Relaxed structures: amorphous SiO2/HfO2 with an oxide layer of 75% Cs and 25% Mo

Each slab has the added oxide between SiO2 below and HfO2 above. Learned potentials melted, quenched and relaxed it. DFT then relaxed only its middle, for up to 12 steps.

A slab (Cs6Hf24Mo2O105Si24), relaxed in r2SCAN:
161
Lattice="10.5 0 0 0 10.5 0 0 0 31" pbc="T T F"
O 4.412 6.795 5.467
O 7.144 5.593 5.568
O 6.762 8.245 5.606
O 9.366 8.758 5.615
O 7.743 0.365 5.801
O 1.712 7.989 5.797
O 9.973 4.476 6.049
O 1.966 5.513 6.003
Si 6.051 6.814 5.982
Si 2.872 6.86 6.187
Si 7.913 9.271 6.195
O 7.751 3.126 6.346
Si 8.308 4.665 6.372
Si 0.274 8.526 6.435
O 5.55 1.588 6.476
Si 7.18 1.645 6.676
Si 0.908 4.649 6.908
O 0.64 10.018 6.926
O 3.124 0.401 7.027
O 1.903 3.441 7.431
Si 4.538 0.977 7.594
O 5.881 6.712 7.593
O 10.245 7.582 7.634
O 8.402 5.485 7.769
O 3.268 7.054 7.765
O 7.734 9.245 7.844
Si 1.796 0.036 7.897
O 4.245 4.676 7.969
O 7.498 1.3 8.254
O 0.429 5.288 8.341
Si 3.195 3.532 8.443
Si 4.544 6.226 8.351
Si 9.655 6.299 8.419
O 5.365 10.351 8.444
O 4.045 2.17 8.552
O 1.057 1.199 8.791
Si 6.973 10.341 8.803
O 2.264 9.379 8.942
O 9.444 6.743 9.95
O 2.972 3.65 10.01
O 4.581 6.279 9.99
O 7.301 10.091 10.296
Si 0.616 1.489 10.355
O 0.58 3.131 10.534
Cs 7.11 4.16 10.577
Si 2.11 9.52 10.583
O 9.691 1.04 10.993
O 2.118 5.678 11.018
O 0.882 8.482 10.976
O 1.716 0.531 11.079
Si 1.826 4.037 11.07
O 3.613 9.354 11.128
Si 10.066 7.551 11.274
Si 3.696 6.052 11.392
O 8.776 8.426 11.759
Si 7.505 9.428 11.752
O 6.104 8.73 12.099
O 4.164 4.825 12.367
O 10.386 6.418 12.359
O 3.928 7.279 12.379
Si 4.468 8.813 12.438
Si 9.238 1.156 12.613
O 2.042 3.492 12.571
O 7.862 0.19 12.703
O 8.648 2.719 12.698
O 7.157 4.841 13.481
Si 3.009 4.43 13.552
O 10.235 0.788 13.746
Cs 5.284 1.702 13.66
O 4.231 9.58 13.772
O 2.043 5.72 13.891
Si 0.428 6.077 13.899
Mo 8.43 3.924 14.17
O 10.203 4.586 14.169
O 3.59 3.688 14.789
O 0.087 7.23 14.89
O 7.859 2.755 15.293
Cs 8.625 9.085 15.453
O 8.402 5.271 15.846
Cs 2.464 8.527 15.775
Cs 1.145 2.254 15.865
Cs 5.081 4.83 17.069
O 0.185 5.208 17.366
Mo 8.825 5.329 17.56
O 7.995 3.829 18.016
O 2.416 6.665 18.033
O 8.022 6.863 17.976
O 2.392 3.889 18.079
Si 1.607 5.288 18.195
O 9.17 5.343 19.701
O 3.909 1.747 19.812
O 9.143 1.771 19.849
O 1.264 5.327 19.811
O 3.909 8.88 19.795
O 9.144 8.877 19.84
O 1.424 1.722 19.903
O 6.677 1.788 19.898
O 1.429 8.895 19.895
O 6.678 8.863 19.891
O 3.809 5.3 19.954
O 6.649 5.321 19.96
Hf 2.756 7.176 20.124
Hf 2.752 3.435 20.152
Hf 7.913 3.511 20.18
Hf 7.912 7.135 20.174
Hf 2.726 0.06 20.316
Hf 7.989 0.073 20.311
Hf 0.047 1.825 21.369
Hf 5.313 1.807 21.394
Hf 0.001 5.329 21.403
Hf 5.256 5.314 21.407
Hf 0.051 8.813 21.364
Hf 5.311 8.822 21.386
O 4.189 3.507 21.63
O 9.402 3.6 21.583
O 4.186 7.119 21.607
O 9.395 7.053 21.591
O 4.171 0.061 21.715
O 9.431 0.069 21.711
O 6.697 3.532 21.849
O 1.443 3.588 21.779
O 1.448 7.043 21.774
O 6.695 7.111 21.845
O 1.444 0.06 21.879
O 6.707 0.069 21.876
O 0.299 1.818 23.508
O 5.545 1.82 23.532
O 0.298 5.317 23.508
O 5.544 5.319 23.531
O 0.298 8.818 23.508
O 5.544 8.818 23.532
O 2.827 1.812 23.718
O 8.072 1.821 23.716
O 2.826 5.314 23.715
O 8.072 5.318 23.717
O 2.827 8.814 23.718
O 8.07 8.819 23.718
Hf 1.713 0.063 23.996
Hf 6.957 0.07 24.013
Hf 1.713 3.563 23.993
Hf 6.957 3.569 24.014
Hf 1.712 7.064 23.994
Hf 6.957 7.068 24.014
Hf 4.293 1.812 25.115
Hf 9.549 1.818 25.096
Hf 4.292 5.313 25.113
Hf 9.549 5.317 25.096
Hf 4.293 8.813 25.115
Hf 9.548 8.817 25.096
O 0.34 0.068 25.464
O 3.144 0.062 25.536
O 5.588 0.067 25.488
O 8.401 0.071 25.531
O 0.343 3.565 25.464
O 3.145 3.563 25.531
O 5.588 3.567 25.49
O 8.403 3.57 25.532
O 0.342 7.068 25.463
O 3.144 7.062 25.532
O 5.588 7.064 25.489
O 8.403 7.067 25.53

A slab (Cs6Hf24Mo2O105Si24), relaxed in r2SCAN:
161
Lattice="10.5 0 0 0 10.5 0 0 0 31" pbc="T T F"
O 4.008 6.889 5.464
O 0.987 2.714 5.602
O 1.86 5.415 5.591
O 1.375 8.033 5.648
O 0.278 0.039 5.795
O 5.607 4.732 5.835
O 6.736 7.254 5.849
O 9.162 8.438 6.002
Si 2.464 6.873 6.061
O 5.872 1.86 6.185
Si 0.933 4.253 6.224
Si 5.41 6.345 6.158
O 9.908 4.815 6.329
Si 0.179 8.973 6.301
O 6.916 9.828 6.448
Si 1.073 1.298 6.454
Si 7.649 8.38 6.64
O 2.594 0.757 6.675
Si 6.163 3.413 6.652
O 7.766 3.491 6.67
Si 6.219 0.589 7.182
Si 8.824 4.387 7.47
O 2.664 7.051 7.681
O 1.383 4.031 7.753
O 5.21 6.527 7.757
O 4.829 0.07 7.878
O 0.377 8.959 7.9
O 0.527 1.597 7.984
Si 3.307 0.58 8.13
O 8.032 5.595 8.15
O 5.564 3.476 8.152
O 7.292 1.156 8.294
O 7.77 8.082 8.25
Si 3.836 6.4 8.608
Si 0.557 3.048 8.732
O 9.531 3.603 8.71
O 3.46 4.846 8.731
O 3.392 2.081 8.753
Si 4.21 3.451 9.016
O 2.446 10.055 9.092
Si 8.032 6.828 9.188
Si 1.113 9.114 9.321
Si 7.345 0.865 9.934
O 9.39 7.081 10.039
O 1.59 7.709 10.003
O 4.118 7.027 10.052
O 1.265 3.069 10.167
O 6.902 9.802 10.206
O 6.862 7.02 10.294
O 10.399 9.524 10.375
O 8.794 1.453 10.527
O 4.511 3.572 10.582
O 6.213 1.629 10.844
Si 6.817 8.447 11.113
Si 9.647 8.277 11.156
O 7.697 3.732 11.382
O 1.213 5.445 11.373
Si 1.488 7.043 11.485
Si 1.221 3.842 11.586
Si 8.878 2.599 11.737
Si 4.312 7.061 11.655
O 8.243 8.564 11.92
O 5.458 8.183 11.993
Si 6.612 2.646 12.064
Si 4.184 4.005 12.081
O 10.318 3.217 12.194
O 0.209 7.691 12.235
O 4.564 5.573 12.274
O 2.85 7.436 12.276
O 2.622 3.598 12.418
O 7.875 1.966 12.921
O 5.326 3.162 12.903
Cs 7.738 5.243 15.468
Cs 2.546 5.752 15.467
O 0.007 5.487 16.608
O 5.207 5.579 16.631
O 8.284 5.526 18.099
O 2.983 5.57 18.106
Cs 2.511 2.34 18.313
Mo 10.019 5.526 18.333
Cs 2.5 8.816 18.322
Cs 8.317 2.158 18.362
Mo 4.719 5.561 18.361
Cs 8.207 8.782 18.36
O 0.229 0.303 18.922
O 0.093 3.936 18.943
O 5.302 3.935 18.895
O 0.097 7.127 18.913
O 5.312 7.179 18.911
O 6.687 1.96 20.723
O 4.174 5.55 20.692
O 9.418 5.546 20.733
O 6.684 9.13 20.731
O 4.189 1.962 20.806
O 1.449 2.133 20.77
O 9.436 2.088 20.834
O 1.421 5.542 20.838
O 6.645 5.548 20.811
O 1.446 8.954 20.767
O 9.433 8.996 20.825
O 4.187 9.128 20.814
Hf 0.249 0.292 20.888
Hf 5.525 3.762 21.099
Hf 5.522 7.329 21.112
Hf 0.276 3.797 21.182
Hf 0.274 7.288 21.174
Hf 5.49 0.297 21.278
Hf 2.818 2.037 22.327
Hf 8.114 2.013 22.336
Hf 2.86 5.543 22.305
Hf 8.082 5.546 22.293
Hf 2.814 9.051 22.33
Hf 8.118 9.079 22.336
O 1.739 0.294 22.442
O 6.99 3.758 22.516
O 6.991 7.333 22.523
O 1.739 3.8 22.625
O 1.736 7.287 22.621
O 6.938 0.297 22.662
O 9.474 0.293 22.731
O 4.273 3.813 22.722
O 4.268 7.275 22.729
O 4.237 0.297 22.836
O 9.496 3.827 22.777
O 9.499 7.265 22.774
O 8.354 2.044 24.447
O 8.357 5.546 24.444
O 8.354 9.055 24.444
O 3.104 2.041 24.458
O 3.103 5.54 24.458
O 3.1 9.048 24.459
O 0.386 2.045 24.65
O 0.386 5.542 24.646
O 5.632 5.545 24.644
O 5.63 9.045 24.645
O 5.632 2.042 24.652
O 0.383 9.047 24.651
Hf 4.515 0.294 24.941
Hf 9.769 0.297 24.932
Hf 4.518 3.793 24.938
Hf 9.771 3.793 24.929
Hf 4.517 7.294 24.939
Hf 9.773 7.294 24.927
Hf 1.855 2.042 26.044
Hf 7.109 2.043 26.035
Hf 1.854 5.54 26.042
Hf 7.108 5.545 26.029
Hf 1.853 9.044 26.045
Hf 7.107 9.045 26.03
O 3.151 0.293 26.42
O 8.403 0.297 26.407
O 3.152 3.789 26.414
O 8.402 3.796 26.4
O 3.152 7.292 26.415
O 8.405 7.297 26.397
O 0.708 0.295 26.465
O 5.961 0.292 26.463
O 0.707 3.794 26.465
O 5.962 3.797 26.46
O 0.71 7.291 26.46
O 5.963 7.296 26.458

A slab (Cs6Hf24Mo2O105Si24), relaxed in r2SCAN:
161
Lattice="10.5 0 0 0 10.5 0 0 0 31" pbc="T T F"
O 7.545 0.778 5.446
O 10.329 0.141 5.562
O 1.851 8.677 5.674
O 4.796 1.503 5.79
O 2.276 0.732 5.94
O 2.401 5.958 5.892
O 6.737 3.185 5.958
Si 8.825 0.057 6.175
Si 6.364 1.635 6.203
O 4.416 7.71 6.175
O 8.548 8.969 6.17
Si 2.773 7.508 6.328
Si 1.202 10.078 6.268
O 6.147 5.694 6.37
O 2.776 3.269 6.45
Si 3.366 1.736 6.557
O 0.393 4.509 6.906
Si 2.027 4.667 6.86
Si 6.69 4.343 7.071
O 9.346 6.672 7.111
Si 5.548 6.995 7.132
Si 8.456 7.984 7.436
O 8.212 4.478 7.614
O 6.854 7.806 7.644
O 8.913 0.657 7.707
Si 9.656 5.201 7.722
O 6.475 1.238 7.786
O 2.497 7.604 7.927
O 0.888 9.844 7.858
O 3.584 1.217 8.073
O 5.593 3.934 8.213
O 2.55 5.073 8.348
O 4.798 6.534 8.492
O 9.142 8.653 8.74
Si 7.773 1.135 8.769
Si 3.217 6.475 8.838
Si 0.05 9.358 9.16
O 10.115 5.268 9.269
O 8.254 2.542 9.428
Si 3.845 1.246 9.631
Si 5.282 3.716 9.806
O 7.396 0.211 10.043
O 5.188 2.1 10.007
O 0.873 8.259 10.049
O 10.261 0.052 10.236
O 2.543 2.004 10.223
O 4.091 10.284 10.25
O 3.116 6.73 10.397
O 3.908 4.185 10.519
O 6.601 4.32 10.55
Si 7.859 3.326 10.795
Si 10.392 4.987 10.819
O 1.273 4.208 11.019
Si 2.629 3.347 11.144
O 9.123 4.129 11.393
Si 7.294 0.626 11.623
O 10.396 6.372 11.634
Si 0.746 7.761 11.605
Si 4.443 9.956 11.806
O 7.34 2.237 11.867
Si 10.193 10.432 11.875
Si 3.54 7.029 11.971
O 4.519 8.371 11.994
O 5.945 10.492 12.226
O 8.659 0.18 12.37
O 10.392 8.905 12.354
O 0.762 0.949 12.507
O 2.081 7.607 12.466
O 2.724 2.763 12.646
O 3.346 0.183 12.73
O 4.182 5.899 12.814
Si 2.223 1.293 13.261
Cs 6.962 6.476 13.571
Cs 9.482 2.946 14.407
O 2.095 1.313 14.804
Cs 3.75 4.699 15.573
Cs 4.5 10.19 15.563
O 7.482 1.435 15.803
O 9.123 6.085 15.938
O 7.076 4.054 16.099
O 0.755 4.287 16.174
O 1.347 7.089 16.279
O 4.96 2.266 16.709
O 6.394 7.007 16.748
Mo 0.2 5.785 16.822
Cs 8.85 9.553 16.935
Mo 6.655 2.409 17.023
Hf 7.564 5.516 17.465
Cs 1.75 1.767 17.712
Hf 2.224 7.641 18.188
O 9.4 5.608 18.276
O 3.942 6.235 18.341
O 3.859 8.888 18.267
O 6.959 1.17 18.367
O 7.042 3.767 18.532
O 1.202 5.862 18.494
Hf 5.473 7.599 18.46
O 0.652 8.765 18.569
O 6.885 9.049 19.213
O 6.982 6.359 19.278
O 10.497 3.579 19.579
O 3.388 3.774 19.573
O 10.263 0.557 19.724
O 3.546 0.618 19.759
Hf 10.401 5.457 20.195
O 2.461 7.505 20.159
Hf 6.937 0.576 20.314
Hf 3.567 5.636 20.311
O 9.36 7.399 20.446
Hf 0.006 9.227 20.422
O 5.058 7.526 20.494
Hf 3.614 9.272 20.542
Hf 6.97 3.756 20.608
O 5.689 2.151 20.715
O 8.224 2.083 20.811
Hf 3.572 2.288 20.811
Hf 7.374 7.884 20.769
Hf 10.348 2.173 20.873
O 8.475 9.767 21.129
O 5.288 4.841 21.173
O 8.665 4.827 21.161
O 1.694 5.214 21.164
O 1.742 9.767 21.223
O 5.419 10.02 21.228
O 1.721 2.005 21.365
O 3.487 3.458 22.789
O 6.989 3.459 22.787
O 10.486 3.458 22.792
O 3.488 8.708 22.785
O 6.998 8.71 22.785
O 10.479 8.709 22.785
O 3.487 0.733 22.98
O 6.989 0.736 22.976
O 10.486 0.736 22.979
O 3.486 5.982 22.981
O 6.987 5.985 22.976
O 10.485 5.984 22.981
Hf 1.734 4.868 23.274
Hf 5.237 4.869 23.271
Hf 8.735 4.867 23.272
Hf 1.734 10.122 23.268
Hf 5.24 10.12 23.266
Hf 8.737 10.117 23.27
Hf 3.488 2.205 24.371
Hf 6.989 2.203 24.37
Hf 10.486 2.202 24.374
Hf 3.487 7.455 24.368
Hf 6.989 7.455 24.367
Hf 10.484 7.456 24.369
O 1.737 3.498 24.747
O 5.239 3.497 24.742
O 8.733 3.495 24.746
O 1.733 8.748 24.736
O 5.239 8.748 24.736
O 8.738 8.747 24.747
O 1.736 1.056 24.795
O 5.238 1.056 24.794
O 8.737 1.052 24.797
O 1.735 6.309 24.796
O 5.237 6.307 24.795
O 8.734 6.303 24.797

A slab (Cs6Hf24Mo2O105Si24), relaxed in r2SCAN:
161
Lattice="10.5 0 0 0 10.5 0 0 0 31" pbc="T T F"
O 3.939 5.173 5.507
O 6.318 6.711 5.484
O 1.421 1.264 5.738
O 8.316 8.392 5.662
O 9.181 1.003 5.804
O 1.202 4.577 5.802
O 3.978 0.631 5.939
O 0.269 9.429 5.939
O 8.992 4.563 6
O 10.44 6.802 6.01
O 5.67 9.144 5.971
O 6.534 1.057 6.163
Si 5.37 5.598 6.176
Si 6.825 8.054 6.245
Si 0.126 0.5 6.321
O 6.305 4.277 6.332
Si 2.709 4.539 6.395
Si 9.786 8.22 6.369
Si 10.389 5.257 6.483
Si 5.329 0.082 6.613
Si 2.78 1.459 6.607
O 3.137 3.019 6.692
Si 7.97 1.132 6.886
Si 7.769 4.099 6.99
O 8.038 2.604 7.521
O 4.993 6.322 7.576
O 2.613 5.385 7.779
O 0.086 0.824 7.934
O 7.034 8.044 7.874
O 9.595 8.329 7.984
O 8.042 10.459 7.997
O 2.591 0.856 8.108
O 10.423 5.112 8.118
O 5.168 0.045 8.236
O 7.86 4.992 8.34
Si 3.793 6.082 8.619
Si 8.206 8.943 8.563
Si 1.27 0.757 9.035
Si 9.235 4.966 9.21
O 3.081 7.42 9.272
O 1.553 9.754 9.577
Si 5.382 0.487 9.725
O 4.345 5.073 9.814
O 6.776 1.292 9.889
O 9.596 3.629 9.982
Si 1.995 8.313 10.135
O 8.488 8.741 10.141
O 4.256 1.516 10.297
O 0.722 1.615 10.29
O 9.053 6.148 10.299
O 0.614 7.587 10.46
O 5.216 9.682 10.694
O 6.483 3.777 10.95
Si 9.503 7.606 10.912
Si 10.169 2.644 11.122
Si 7.11 2.248 11.167
Si 5.014 4.513 11.188
O 2.8 8.707 11.524
O 8.648 1.999 11.558
Si 4.494 1.771 11.893
Si 4.189 9.412 11.926
O 4.109 3.358 12.011
O 5.09 5.793 12.174
O 6.077 1.653 12.321
O 0.381 3.079 12.433
O 9.379 7.859 12.456
O 3.831 0.425 12.603
O 4.947 8.394 12.917
Cs 0.541 0.001 13.055
Si 5.098 6.824 13.416
Cs 9.055 5.103 13.929
Cs 7.508 9.47 14.101
O 6.352 6.678 14.392
O 3.919 6.598 14.55
Cs 2.54 3.403 14.673
O 8.445 1.619 15.206
O 0.881 5.255 15.799
O 0.367 0.808 16.116
Mo 5.057 6.846 16.126
Cs 0.684 8.105 16.321
O 5.573 8.457 16.31
Mo 9.343 1.445 16.662
O 6.191 5.618 16.941
O 4.438 3.567 17.134
O 3.712 6.713 17.24
O 9.493 3.156 17.355
Hf 0.478 4.677 17.518
O 8.534 0.086 17.577
O 1.726 2.974 17.634
Cs 3.416 10.303 17.579
O 9.571 6.317 17.661
Si 5.701 4.281 17.806
O 6.982 3.424 18.213
Hf 3.143 3.357 18.849
O 2.072 5.231 18.998
O 2.07 8.196 19.123
O 4.881 4.915 19.17
O 4.772 8.304 19.239
O 4.263 1.772 19.322
O 10.018 8.612 19.31
O 9.538 1.547 19.516
O 10.036 4.776 19.505
Hf 3.398 6.846 19.521
Hf 8.969 6.752 19.471
Hf 8.509 3.387 19.634
Hf 8.642 10.087 19.643
O 7.592 8.223 19.957
O 7.595 5.357 20.085
O 6.79 0.108 20.215
O 1.8 3.108 20.566
O 1.664 10.43 20.687
Hf 0.958 8.553 20.77
Hf 5.797 8.706 20.794
Hf 5.441 1.518 20.863
O 6.983 2.97 20.868
Hf 0.55 1.517 20.951
Hf 5.9 4.819 21.001
Hf 0.918 4.981 20.959
O 2.12 6.692 21.165
O 10.031 6.73 21.25
O 4.895 6.705 21.272
O 4.528 3.363 21.436
O 4.595 10.241 21.449
O 9.682 10.253 21.391
O 9.817 3.295 21.451
O 0.541 1.501 23.033
O 5.792 1.502 23.035
O 0.542 5.011 23.031
O 5.792 5.007 23.035
O 0.544 8.509 23.032
O 5.793 8.508 23.035
O 3.265 1.512 23.229
O 8.514 1.512 23.229
O 3.265 5.011 23.23
O 8.513 5.011 23.227
O 3.265 8.51 23.228
O 8.516 8.51 23.228
Hf 4.379 3.261 23.521
Hf 9.628 3.263 23.518
Hf 4.38 6.762 23.518
Hf 9.63 6.761 23.516
Hf 4.38 10.261 23.518
Hf 9.63 10.261 23.516
Hf 1.794 1.508 24.617
Hf 7.045 1.508 24.619
Hf 1.793 5.01 24.617
Hf 7.045 5.01 24.619
Hf 1.794 8.509 24.617
Hf 7.046 8.509 24.619
O 0.502 3.262 24.987
O 2.942 3.26 25.045
O 5.752 3.26 24.993
O 8.193 3.262 25.045
O 0.501 6.762 24.989
O 2.942 6.76 25.043
O 5.752 6.764 24.991
O 8.193 6.759 25.043
O 0.501 10.261 24.989
O 2.942 10.26 25.042
O 5.752 10.261 24.991
O 8.193 10.26 25.041

A slab (Cs6Hf24Mo2O105Si24), relaxed in r2SCAN:
161
Lattice="10.5 0 0 0 10.5 0 0 0 31" pbc="T T F"
O 1.486 5.811 5.378
O 2.027 2.975 5.634
O 1.448 0.438 5.671
O 0.643 8.482 5.734
O 3.98 1.221 6.049
O 9.312 0.175 6.052
O 10.128 4.132 6.13
Si 1.259 4.335 6.091
O 6.756 0.891 6.215
Si 1.515 7.2 6.287
O 5.111 9.277 6.295
Si 0.287 9.986 6.293
Si 2.407 1.551 6.367
O 3.102 7.544 6.5
Si 5.26 0.381 6.62
Si 8.188 0.898 7.027
Si 4.492 8.036 7.178
O 7.865 5.227 7.307
O 8.543 2.497 7.353
Si 9.067 4.085 7.386
O 5.612 6.841 7.374
O 1.867 4.511 7.594
O 0.76 6.857 7.693
O 0.387 9.993 7.917
O 2.063 1.444 7.998
O 5.217 0.581 8.22
Si 6.961 6.324 8.173
O 8.077 10.421 8.372
Si 0.943 5.465 8.514
O 10.018 4.666 8.637
O 7.754 7.709 8.605
O 4.125 8.691 8.635
Si 0.948 0.635 8.918
Si 7.844 9.152 9.344
Si 4.861 9.972 9.328
O 10.22 1.673 9.52
O 6.533 5.519 9.479
O 7.939 3.235 9.852
O 5.276 3.266 9.89
O 1.709 5.819 9.877
O 6.326 9.398 9.915
Si 6.62 4.109 10.253
O 9.165 9.015 10.315
O 1.156 10.197 10.257
Si 8.998 2.169 10.522
O 2.783 2.075 10.602
O 4.062 10.355 10.635
Si 4.062 3.06 10.94
O 8.092 0.982 11.191
Si 0.02 9.417 11.16
O 3.511 4.514 11.331
Si 2.183 5.404 11.357
Si 3.395 0.919 11.682
O 6.539 4.571 11.787
O 9.493 2.915 11.891
O 0.694 8.169 11.932
O 0.896 4.697 12.016
O 4.577 2.064 12.14
O 2.607 6.632 12.326
O 10.003 10.298 12.41
Cs 5.197 8.006 12.469
Si 8.443 0.248 12.644
O 8.835 5.547 12.675
O 2.732 0.26 12.908
Si 7.304 5.052 13.143
Si 10.33 5.136 13.141
O 7.358 9.759 13.148
Si 1.5 7.491 13.167
Si 8.984 2.878 13.447
O 8.771 1.352 13.876
O 7.592 3.587 13.856
O 0.467 6.426 13.887
O 10.155 3.82 14.142
O 6.569 6.056 14.071
O 2.211 8.307 14.357
Cs 5.405 0.871 14.792
Cs 1.153 0.986 15.061
Cs 8.445 8.071 15.199
O 2.688 6.125 16.073
Mo 2.427 7.827 16.262
O 0.543 7.828 16.455
Cs 5.571 4.725 16.628
O 4.277 8.18 16.598
Cs 0.213 4.853 17.007
O 2.156 9.665 17.064
O 6.535 10.226 17.341
O 9.579 10.304 17.483
O 7.075 7.104 17.802
O 7.748 2.641 17.93
O 2.522 3.174 17.959
Hf 5.747 8.535 17.969
Hf 0.542 9.146 18.089
Hf 7.985 0.738 18.306
O 2.045 7.377 18.339
O 9.669 7.968 19.321
O 4.505 2.104 19.407
O 9.582 1.756 19.475
O 4.148 4.92 19.534
O 6.862 4.944 19.489
O 4.402 8.043 19.463
Mo 3.065 3.2 19.576
O 9.348 5.069 19.606
Hf 7.931 6.775 19.634
O 6.896 8.773 19.797
Hf 8.129 3.317 19.853
Hf 2.886 6.582 19.9
O 0.908 9.958 20.036
O 7.119 1.175 20.104
O 1.774 4.734 20.131
O 1.924 2.136 20.497
Hf 0.138 1.287 21
Hf 5.574 4.966 21.113
O 1.358 7.027 21.132
Hf 10.453 8.508 21.123
Hf 5.505 1.628 21.156
Hf 0.121 5.181 21.156
Hf 5.459 8.4 21.151
O 6.685 6.714 21.271
O 6.779 3.318 21.408
O 9.699 3.285 21.543
O 4.212 3.309 21.629
O 4.162 6.718 21.626
O 9.332 6.781 21.626
O 4.678 10.282 21.561
O 9.479 10.244 21.693
O 0.172 1.528 23.271
O 5.425 1.518 23.283
O 0.174 5.025 23.275
O 5.429 5.021 23.281
O 0.176 8.522 23.276
O 5.429 8.513 23.286
O 2.898 1.513 23.467
O 8.144 1.528 23.475
O 2.898 5.013 23.469
O 8.146 5.03 23.48
O 2.902 8.512 23.474
O 8.147 8.525 23.478
Hf 4.014 3.265 23.761
Hf 9.26 3.277 23.76
Hf 4.016 6.761 23.764
Hf 9.262 6.777 23.764
Hf 4.015 10.264 23.765
Hf 9.259 10.277 23.758
Hf 1.425 1.516 24.855
Hf 6.676 1.523 24.869
Hf 1.426 5.013 24.858
Hf 6.675 5.023 24.871
Hf 1.427 8.514 24.86
Hf 6.678 8.521 24.873
O 0.132 3.273 25.231
O 5.382 3.273 25.238
O 0.13 6.771 25.237
O 5.379 6.765 25.246
O 0.129 10.277 25.229
O 5.379 10.27 25.244
O 2.574 3.262 25.282
O 7.825 3.274 25.291
O 2.571 6.761 25.283
O 7.824 6.777 25.297
O 2.57 10.263 25.283
O 7.821 10.274 25.288

A slab (Cs6Hf24Mo2O105Si24), relaxed in r2SCAN:
161
Lattice="10.5 0 0 0 10.5 0 0 0 31" pbc="T T F"
O 3.78 10.468 5.342
O 1.109 0.936 5.421
O 9.047 0.356 5.632
O 6.567 9.819 5.601
O 8.426 7.992 5.759
Si 2.573 0.771 6.102
Si 8.095 9.594 6.133
Si 10.237 1.318 6.256
O 10.096 2.97 6.266
O 6.473 6.124 6.258
Si 5.128 10.182 6.266
O 3.135 2.263 6.44
O 8.878 5.301 6.505
Si 7.968 6.648 6.615
O 5.051 3.951 6.785
O 5.435 1.147 6.948
Si 4.541 2.48 7.236
Si 9.962 4.317 7.228
O 4.681 8.892 7.151
Si 5.628 5.337 7.409
O 0.673 5.413 7.508
O 2.347 10.496 7.537
O 8.275 9.634 7.746
O 10.433 0.871 7.811
O 2.32 7.533 7.926
O 4.578 6.407 8.016
O 7.896 7.128 8.184
Si 3.906 7.888 8.165
Si 0.96 6.769 8.402
O 10.276 7.886 8.389
Si 1.273 0.52 8.642
O 6.603 4.826 8.607
O 9.624 3.639 8.675
Si 8.754 8.41 8.698
O 4.354 2.448 8.843
O 1.98 1.74 9.463
O 4.065 8.236 9.705
O 0.954 9.93 9.806
O 1.148 6.41 9.944
Si 3.523 1.727 10.001
O 4.087 0.223 10.233
Si 6.835 5.331 10.163
O 8.519 8.887 10.186
Si 9.394 3.838 10.256
O 8.409 5.131 10.434
O 6.48 6.897 10.505
O 8.769 2.502 10.873
Si 3.961 9.272 10.895
O 0.182 4.273 11.097
O 2.691 4.652 11.097
Si 1.282 5.488 11.255
O 6.107 4.526 11.409
Si 1.104 9.803 11.423
O 3.752 2.362 11.458
O 2.569 9.119 11.73
Si 8.768 9.247 11.732
Si 6.28 7.655 11.921
O 5.208 8.896 11.889
O 10.349 8.947 12.033
O 8.444 0.243 12.124
O 1.147 0.761 12.079
Si 3.07 3.601 12.249
Si 8.478 1.883 12.38
O 7.712 8.225 12.503
O 1.214 6.241 12.619
O 5.662 6.555 12.943
Si 5.676 4.884 12.95
O 7.185 2.374 13.082
O 1.891 3.019 13.181
O 4.193 4.283 13.216
O 9.835 2.235 13.275
Si 0.885 1.708 13.399
Cs 9.277 5.596 13.685
Cs 4.977 1.136 14.155
Cs 3.096 7.393 14.181
O 6.443 4.649 14.363
O 1.165 1.016 14.782
O 5.652 2.829 16.262
Mo 6.546 4.593 16.283
O 8.239 5.101 16.284
O 0.52 6.202 16.306
Cs 10.222 2.907 16.585
Cs 0.525 9.657 16.712
O 5.568 5.959 16.775
O 2.805 7.453 17.296
Mo 1.691 6.149 17.555
O 2.344 4.473 17.771
O 7.435 0.833 17.893
Hf 5.843 2.022 18.084
Cs 7.507 7.794 18.139
O 4.199 0.869 18.213
O 6.953 3.951 18.153
O 1.062 6.563 19.184
O 4.504 3.021 19.513
O 1.742 9.497 19.494
O 9.626 9.686 19.451
O 1.869 2.286 19.633
O 9.491 2.516 19.591
O 9.058 5.711 19.602
Hf 8.354 0.669 19.696
O 3.775 5.98 19.734
Hf 3.031 0.544 19.796
Hf 2.806 4.085 19.807
O 4.213 9.21 19.779
Hf 8.081 4.049 19.892
Hf 2.756 7.792 20.025
O 6.887 2.176 20.107
O 6.966 10.136 20.579
O 6.361 7.434 20.818
O 1.214 4.377 21.013
O 6.501 4.458 21.147
Hf 10.31 6.074 21.141
Hf 0.312 2.401 21.18
Hf 0.174 9.466 21.152
Hf 5.374 2.658 21.282
Hf 5.181 5.975 21.252
Hf 5.508 9.181 21.265
O 1.384 0.646 21.432
O 1.301 7.695 21.37
O 4.298 0.818 21.477
O 9.335 0.781 21.636
O 3.93 4.155 21.696
O 9.252 4.184 21.698
O 9.315 7.752 21.704
O 3.935 7.65 21.762
O 5.177 2.47 23.337
O 10.424 2.47 23.331
O 5.176 5.971 23.338
O 10.427 5.966 23.33
O 5.18 9.467 23.336
O 10.426 9.467 23.331
O 2.652 2.473 23.533
O 7.897 2.471 23.525
O 2.65 5.973 23.532
O 7.9 5.974 23.524
O 2.649 9.474 23.533
O 7.901 9.471 23.525
Hf 3.765 0.723 23.825
Hf 9.015 0.723 23.813
Hf 3.766 4.224 23.822
Hf 9.014 4.222 23.811
Hf 3.764 7.725 23.824
Hf 9.016 7.722 23.812
Hf 1.178 2.471 24.918
Hf 6.431 2.47 24.919
Hf 1.178 5.97 24.918
Hf 6.433 5.972 24.919
Hf 1.176 9.471 24.919
Hf 6.434 9.468 24.919
O 2.325 0.722 25.348
O 5.139 0.721 25.294
O 7.581 0.721 25.341
O 10.385 0.721 25.286
O 2.326 4.222 25.346
O 5.138 4.224 25.294
O 7.579 4.222 25.338
O 10.384 4.222 25.286
O 2.324 7.722 25.347
O 5.138 7.726 25.294
O 7.581 7.72 25.342
O 10.384 7.722 25.286
